Relaxed surfaces of CuPtIrSnSbInHf3 (P3m1)

Miller indices refer to the conventional cell with roughly a = 4.4 Å, c = 10.9 Å. A slab's termination, or an adsorbate's site, needn't be the most stable one. Unless it was free, the lattice is the bulk crystal's, which may come from another functional.

A (0001) slab (1 Cu, 3 Hf, 1 In, 1 Ir, 1 Pt, 1 Sb and 1 Sn atoms), relaxed in r2SCAN with the first 3 atoms held:
9
Lattice="4.4423 0 0 -2.2211 3.8471 0 0 0 24.034" pbc="T T F"
Sn 0 0 10.982
Pt 0 2.565 11.952
Hf 2.221 1.282 12.872
In 2.221 1.282 7.726
Cu 0 0 8.354
Hf 0 2.565 9.188
Sb 0 2.565 14.725
Ir 2.221 1.282 15.595
Hf 0 0 16.44

A (11-20) slab (5 Cu, 15 Hf, 5 In, 5 Ir, 5 Pt, 5 Sb and 5 Sn atoms), relaxed in r2SCAN:
45
Lattice="7.6942 0 0 0 10.8549 0 0 0 23.8845" pbc="T T F"
Sn 3.745 2.725 7.243
Sb 6.349 6.408 7.292
In 1.369 9.97 7.521
Cu 3.846 0.011 7.597
Pt 6.431 3.59 7.615
Hf 1.27 4.549 7.561
Hf 3.886 8.161 7.579
Hf 6.274 0.928 7.654
Ir 1.327 7.206 7.667
Cu 0.004 0.028 9.708
Hf 2.606 0.905 9.706
Sn 0.037 2.624 9.741
Pt 2.564 3.634 9.713
Hf 5.151 4.531 9.673
Ir 5.104 7.24 9.733
Hf 7.688 8.135 9.681
Sb 2.594 6.362 9.764
In 5.146 9.999 9.764
Cu 3.849 0.043 11.942
Hf 6.401 0.884 11.942
Sn 3.86 2.667 11.942
Pt 6.427 3.608 11.942
Hf 1.282 4.528 11.942
Sb 6.411 6.37 11.942
Ir 1.285 7.207 11.942
Hf 3.844 8.208 11.942
In 1.282 10.013 11.942
Sn 0.037 2.624 14.144
Sb 2.594 6.362 14.121
In 5.146 9.999 14.121
Cu 0.004 0.028 14.177
Hf 2.606 0.905 14.179
Pt 2.564 3.634 14.172
Hf 5.151 4.531 14.211
Ir 5.104 7.24 14.152
Hf 7.688 8.135 14.203
Hf 6.274 0.928 16.231
Ir 1.327 7.206 16.218
Cu 3.846 0.011 16.288
Pt 6.431 3.59 16.27
Hf 1.27 4.549 16.323
Hf 3.886 8.161 16.305
In 1.369 9.97 16.363
Sn 3.745 2.725 16.641
Sb 6.349 6.408 16.592

A (01-11) slab (3 Cu, 9 Hf, 3 In, 3 Ir, 3 Pt, 3 Sb and 3 Sn atoms), relaxed in r2SCAN with the first 9 atoms held:
27
Lattice="4.4423 0 0 -2.2211 11.5165 0 0 0 24.0993" pbc="T T F"
In 0 0.065 11.126
Sb 0 7.734 11.129
Sn 2.221 3.775 11.172
Cu 2.221 1.316 12.043
Pt 0 5.118 12.056
Ir 2.221 8.952 12.058
Hf 0 10.294 12.943
Hf 0 2.531 12.973
Hf 2.221 6.413 12.958
Sb 2.221 6.457 7.648
Sn 0 2.483 7.722
In 0 10.295 7.764
Cu 0 0.033 8.442
Pt 2.221 3.844 8.449
Ir -0.001 7.661 8.481
Hf 2.221 1.271 9.303
Hf 0 5.124 9.288
Hf 2.221 8.993 9.305
In 2.221 1.349 14.736
Sb 2.221 8.999 14.749
Sn 0 5.075 14.794
Cu -0.001 2.594 15.748
Ir 0 10.234 15.703
Pt 2.221 6.411 15.772
Hf 0 0.009 16.433
Hf 2.221 3.831 16.437
Hf 0 7.731 16.522

A (01-12) slab (4 Cu, 12 Hf, 4 In, 4 Ir, 4 Pt, 4 Sb and 4 Sn atoms), relaxed in r2SCAN with the first 14 atoms held:
36
Lattice="4.4423 0 0 0 13.3053 0 0 0 27.4824" pbc="T T F"
In 0 0.798 11.606
Hf 2.221 7.405 11.638
Cu 2.221 2.252 12.147
Hf 0 3.674 12.711
Sb 2.221 10.402 12.658
Ir 0 11.827 13.219
Hf 2.221 0.054 13.705
Sn 0 6.605 13.777
Pt 2.221 8.138 14.262
In 2.221 3.023 14.745
Hf 0 9.63 14.777
Cu 0 4.476 15.286
Hf 2.221 5.898 15.85
Sb 0 12.626 15.796
Sn 0 2.331 7.624
Pt 2.221 3.813 8.123
Hf 0 5.297 8.577
In 2.221 11.945 8.718
Cu 0 0.087 8.998
Sb 0 8.141 9.332
Hf 2.221 1.531 9.503
Ir 2.221 9.602 10.157
Hf 0 11.035 10.569
Sn 2.221 4.414 10.707
Pt 0 5.897 11.148
Ir 2.221 0.716 16.328
Hf 0 2.262 16.841
Sn 2.221 8.862 16.908
Pt 0 10.399 17.491
In 0 5.297 17.816
Hf 2.221 11.888 17.936
Cu 2.221 6.72 18.49
Hf 0 8.127 18.842
Sb 2.221 1.268 19.145
Ir 0 2.965 19.279
Hf 2.221 4.308 19.617
